Relaxed crystal structures

CsICl2 (Pnnm), relaxed in r2SCAN+rVV10:
{"group": "Pnnm", "cell": {"a": 5.634, "b": 9.051, "c": 5.844}, "sites": [["Cs", "2a", 0, 0, 0], ["I", "2c", 0, 0.5, 0], ["Cl", "4g", 0.3436, 0.3136, 0]]}

CsICl2 (Pa-3), relaxed in r2SCAN+rVV10:
{"group": "Pa-3", "cell": {"a": 8.458}, "sites": [["Cs", "4a", 0, 0, 0], ["I", "4b", 0.5, 0.5, 0.5], ["Cl", "8c", 0.3245, 0.3245, 0.3245]]}

CsBrCl2 (Pa-3), relaxed in r2SCAN+rVV10:
{"group": "Pa-3", "cell": {"a": 8.362}, "sites": [["Cs", "4a", 0, 0, 0], ["Br", "4b", 0.5, 0.5, 0.5], ["Cl", "8c", 0.3328, 0.3328, 0.3328]]}

CsICl2 (Pbcn), relaxed in r2SCAN+rVV10:
{"group": "Pbcn", "cell": {"a": 5.8, "b": 10.712, "c": 9.751}, "sites": [["I", "4a", 0, 0, 0], ["Cs", "4c", 0, 0.3547, 0.25], ["Cl", "8d", 0.3343, 0.133, 0.091]]}

CsTlCl2 (Imma), relaxed in r2SCAN+rVV10:
{"group": "Imma", "cell": {"a": 7.825, "b": 8.028, "c": 8.043}, "sites": [["Cs", "4e", 0, 0.25, 0.037], ["Tl", "4e", 0, 0.25, 0.5472], ["Cl", "8g", 0.25, 0.5233, 0.25]]}

CsKCl2 (I41/amd), relaxed in r2SCAN+rVV10:
{"group": "I4_1/amd", "origin": 2, "cell": {"a": 6.658, "c": 13.13}, "sites": [["Cs", "4a", 0, 0.75, 0.125], ["K", "4b", 0, 0.25, 0.375], ["Cl", "8e", 0, 0.25, 0.1403]]}

CsICl2 (P4/mmm), relaxed in r2SCAN+rVV10:
{"group": "P4/mmm", "cell": {"a": 4.455, "c": 8.381}, "sites": [["Cs", "1a", 0, 0, 0], ["I", "1d", 0.5, 0.5, 0.5], ["Cl", "2h", 0.5, 0.5, 0.1934]]}
